Relaxed surfaces of CaBi2O6 (P-31m)

Miller indices refer to the conventional cell with roughly a = 5.5 Å, c = 5.0 Å. A slab's termination, or an adsorbate's site, needn't be the most stable one. Unless it was free, the lattice is the bulk crystal's, which may come from another functional.

A (11-21) slab (20 Bi, 10 Ca and 60 O atoms), relaxed in r2SCAN+rVV10:
90
Lattice="7.4112 0 0 -2.4699 14.6151 0 0 0 27.0744" pbc="T T F"
O 2.533 1.029 7.584
O 0.504 7.193 7.574
O 1.298 8.336 7.584
O -0.731 14.501 7.574
O 5.942 5.258 7.999
O 4.707 12.566 7.999
Bi 6.865 0.146 8.053
Bi 5.63 7.454 8.053
Ca 0.883 5.352 8.943
Ca -0.352 12.66 8.943
O 2.703 4.028 9.185
O 1.468 11.335 9.185
O 0.408 1.446 9.509
O -0.827 8.754 9.509
Bi 2.557 1.863 9.618
Bi 1.322 9.171 9.618
O 4.722 2.359 9.659
Bi 4.772 4.518 9.663
O 4.543 6.647 9.724
O 3.487 9.666 9.659
Bi 3.537 11.825 9.663
O 3.308 13.955 9.724
O 1.601 7.105 10.219
O 0.366 14.412 10.219
O -0.593 4.391 10.336
O -1.828 11.699 10.336
Ca 6.216 1.086 11.258
Ca 4.981 8.393 11.258
O 2.45 2.048 11.749
O 1.215 9.355 11.749
O 4.549 4.553 11.806
O 3.314 11.86 11.806
O -0.792 6.957 12.145
O -2.027 14.264 12.145
Bi 6.581 4.855 12.323
Bi 1.296 7.292 12.27
Bi 5.346 12.163 12.323
Bi 0.061 14.6 12.27
O 1.271 5.188 12.494
O 0.036 12.496 12.494
O 4.6 0.071 12.722
O 6.922 2.778 12.714
O 3.365 7.379 12.722
O 5.687 10.086 12.714
Ca 2.883 3.828 13.537
Ca 1.648 11.135 13.537
O 2.4 0.276 14.353
O 6.254 4.877 14.361
O 1.165 7.584 14.353
O 5.02 12.184 14.361
O 4.494 2.467 14.581
O 3.259 9.775 14.581
Bi 4.469 0.363 14.804
Bi 6.595 2.8 14.752
Bi 3.234 7.671 14.804
Bi 5.36 10.107 14.752
O 6.557 0.698 14.929
O 5.322 8.006 14.929
O 1.216 3.102 15.268
O 3.315 5.607 15.326
O -0.019 10.41 15.268
O 2.08 12.915 15.326
Ca -0.451 6.57 15.816
Ca -1.686 13.877 15.816
O 6.358 3.264 16.739
O 5.123 10.571 16.739
O 4.164 0.551 16.856
O 2.929 7.858 16.856
O 1.222 1.008 17.35
Bi 0.993 3.137 17.411
O 1.043 5.296 17.416
O -0.013 8.316 17.35
Bi -0.242 10.445 17.411
O -0.192 12.604 17.416
Bi 3.208 5.792 17.456
Bi 1.973 13.1 17.456
O 5.357 6.209 17.566
O 4.122 13.517 17.566
O 3.062 3.627 17.889
O 1.827 10.935 17.889
Ca 4.882 2.303 18.131
Ca 3.647 9.611 18.131
Bi 0.135 0.202 19.021
Bi -1.1 7.509 19.021
O -0.177 2.397 19.076
O -1.412 9.704 19.076
O 5.261 0.462 19.501
O 3.232 6.626 19.491
O 4.026 7.77 19.501
O 1.997 13.934 19.491

A (0001) slab (12 Bi, 6 Ca and 36 O atoms), relaxed in r2SCAN+rVV10:
54
Lattice="5.5241 0 0 0 9.568 0 0 0 29.842" pbc="T T F"
Ca 0.067 0 8.06
O 1.653 2.817 8.711
O 1.653 6.751 8.711
O 2.139 0 8.763
O 4.483 1.739 8.804
O 4.824 4.784 8.791
O 4.483 7.829 8.804
Bi 0.014 3.216 9.924
Bi 0.014 6.352 9.924
Bi 2.748 1.622 9.994
Bi 2.748 7.946 9.994
O 3.548 0 11.09
O 0.943 1.679 11.092
O 3.765 3.084 11.092
O 0.849 4.784 11.083
O 3.765 6.484 11.092
O 0.943 7.889 11.092
Ca 2.774 4.784 12.439
Ca 5.512 0 12.471
O 1.991 0 13.783
O 4.523 1.722 13.781
O 1.771 3.057 13.775
O 4.756 4.784 13.77
O 1.771 6.511 13.775
O 4.523 7.846 13.781
Bi 2.76 1.595 14.929
Bi 0.002 3.189 14.913
Bi 0.002 6.379 14.913
Bi 2.76 7.973 14.929
O 3.53 0 16.072
O 0.991 1.727 16.067
O 3.763 3.062 16.061
O 0.771 4.784 16.059
O 3.763 6.506 16.061
O 0.991 7.841 16.067
Ca 5.512 0 17.403
Ca 2.774 4.784 17.371
O 4.521 1.7 18.75
O 1.819 3.105 18.75
O 1.819 6.463 18.75
O 4.521 7.868 18.75
O 1.913 0 18.759
O 4.738 4.784 18.752
Bi 0.014 3.162 19.848
Bi 0.014 6.406 19.848
Bi 2.748 1.568 19.918
Bi 2.748 8 19.918
O 3.803 3.045 21.038
O 3.803 6.523 21.038
O 3.462 0 21.051
O 1.109 1.967 21.131
O 0.623 4.784 21.079
O 1.109 7.601 21.131
Ca 2.695 4.784 21.782

A (2-1-11) slab (20 Bi, 10 Ca and 60 O atoms), relaxed in r2SCAN+rVV10:
90
Lattice="7.4112 0 0 -2.4699 14.6151 0 0 0 27.0744" pbc="T T F"
Bi 2.201 8.464 7.443
Bi 4.562 10.962 7.554
O 0.653 9.558 8.298
O 3.218 12.284 8.398
O 3.656 3.155 8.494
O 2.305 2.712 8.574
O 3.597 4.598 8.634
O 5.86 7.335 8.638
O 3.638 9.413 8.649
O 6.631 4.281 8.664
O 1.599 7.012 8.731
O 0.018 0.206 8.829
O 0.61 14.287 8.824
O -1.537 11.777 8.889
Ca 0.836 12.113 8.932
Ca 1.301 4.743 9.299
Bi 5.438 5.478 9.659
Bi 1.818 0.823 9.81
Bi 0.023 8.052 9.788
Bi 4.531 13.134 9.939
O 4.106 6.632 10.847
O 0.447 2.141 10.898
O -0.263 6.297 10.871
O -1.131 9.406 10.869
O 2.935 14.056 10.944
Ca 3.932 9.048 11.047
O 1.542 8.813 11.112
O 0.916 11.761 11.128
Ca 5.469 1.813 11.187
O 3.92 11.511 11.215
O -1.361 13.839 11.164
O 5.13 4.102 11.289
O 2.102 4.468 11.349
O 3.112 1.566 11.361
Bi 0.345 10.092 12.256
Bi 2.468 12.531 12.336
Bi 1.741 2.728 12.436
Bi 3.743 5.199 12.369
O 2.353 6.509 13.332
O -1.122 11.236 13.255
O 1.127 13.815 13.342
O 0.196 3.868 13.418
O 4.186 8.933 13.408
Ca 0 6.264 13.537
O 1.881 10.87 13.505
Ca -1.235 13.571 13.537
O 5.531 1.657 13.57
O 3.225 3.595 13.667
O 5.058 6.019 13.742
O -0.196 8.66 13.657
O 3.814 13.328 13.732
O 1.122 1.292 13.82
Bi 5.671 9.8 14.639
Bi 3.668 7.328 14.706
Bi 2.474 14.612 14.739
Bi -0.345 2.436 14.818
O 5.309 8.06 15.726
O 4.299 10.962 15.714
O 2.281 8.426 15.786
O 6.495 0.766 15.946
O 3.491 1.017 15.859
Ca 1.942 10.715 15.888
O -1.109 13.304 15.91
Ca 3.479 3.479 16.027
O 5.87 3.715 15.963
O 2.007 13.087 16.13
O 1.131 3.121 16.205
O 3.305 5.896 16.227
O 0.263 6.231 16.203
O -0.447 10.386 16.177
Bi 0.41 14.009 17.135
Bi -0.023 4.475 17.287
Bi -1.818 11.705 17.265
Bi 1.973 7.049 17.416
Ca -1.301 7.785 17.776
Ca 6.576 0.415 18.142
O 1.537 0.751 18.186
O -0.018 12.322 18.245
O 5.812 5.516 18.343
O 4.331 12.855 18.25
O 3.773 3.115 18.426
O 1.552 5.193 18.436
O 3.814 7.929 18.44
O 0.78 8.246 18.41
O 5.107 9.815 18.501
O 3.755 9.372 18.581
O 4.193 0.244 18.676
O 6.758 2.97 18.776
Bi 2.849 1.566 19.52
Bi 5.21 4.063 19.631

A (0001) slab (20 Bi, 10 Ca and 60 O atoms), relaxed in r2SCAN+rVV10 with the first 32 atoms held:
90
Lattice="5.5241 0 0 0 9.568 0 0 0 39.7234" pbc="T T F"
O 3.537 0 16.062
O 0.994 1.721 16.062
O 3.756 3.063 16.062
O 0.775 4.784 16.062
O 3.756 6.505 16.062
O 0.994 7.847 16.062
Ca 0 0 17.391
Ca 2.762 4.784 17.391
O 1.987 0 18.72
O 4.53 1.721 18.72
O 1.768 3.063 18.72
O 4.75 4.784 18.72
O 1.768 6.505 18.72
O 4.53 7.847 18.72
Bi 2.762 1.595 19.862
Bi 0 3.189 19.862
Bi 0 6.379 19.862
Bi 2.762 7.973 19.862
O 3.537 0 21.003
O 0.994 1.721 21.003
O 3.756 3.063 21.003
O 0.775 4.784 21.003
O 3.756 6.505 21.003
O 0.994 7.847 21.003
Ca 0 0 22.332
Ca 2.762 4.784 22.332
O 1.987 0 23.661
O 4.53 1.721 23.661
O 1.768 3.063 23.661
O 4.75 4.784 23.661
O 1.768 6.505 23.661
O 4.53 7.847 23.661
Ca 0.065 0 8.061
O 1.652 2.818 8.711
O 1.652 6.75 8.711
O 2.139 0 8.761
O 4.482 1.74 8.803
O 4.823 4.784 8.792
O 4.482 7.828 8.803
Bi 0.013 3.217 9.925
Bi 0.013 6.351 9.925
Bi 2.748 1.622 9.993
Bi 2.748 7.946 9.993
O 3.549 0 11.089
O 0.942 1.678 11.092
O 3.764 3.083 11.093
O 0.848 4.784 11.085
O 3.764 6.485 11.093
O 0.942 7.89 11.092
Ca 2.773 4.784 12.441
Ca 5.513 0 12.469
O 1.993 0 13.777
O 4.526 1.726 13.78
O 1.768 3.058 13.775
O 4.756 4.784 13.776
O 1.768 6.51 13.775
O 4.526 7.842 13.78
Bi 2.761 1.595 14.923
Bi 0.001 3.19 14.919
Bi 0.001 6.378 14.919
Bi 2.761 7.973 14.923
Bi 2.761 1.594 24.804
Bi 0.001 3.189 24.801
Bi 0.001 6.379 24.801
Bi 2.761 7.974 24.804
O 3.53 0 25.948
O 0.995 1.726 25.949
O 3.761 3.058 25.944
O 0.769 4.784 25.946
O 3.761 6.51 25.944
O 0.995 7.842 25.949
Ca 5.513 0 27.282
Ca 2.773 4.784 27.254
O 1.914 0 28.638
O 4.522 1.701 28.63
O 1.82 3.106 28.632
O 4.738 4.784 28.635
O 1.82 6.462 28.632
O 4.522 7.867 28.63
Bi 0.014 3.162 29.73
Bi 0.014 6.406 29.73
Bi 2.749 1.567 29.798
Bi 2.749 8.001 29.798
O 3.463 0 30.931
O 3.804 3.044 30.921
O 3.804 6.524 30.921
O 1.11 1.966 31.012
O 0.623 4.784 30.962
O 1.11 7.602 31.012
Ca 2.697 4.784 31.662
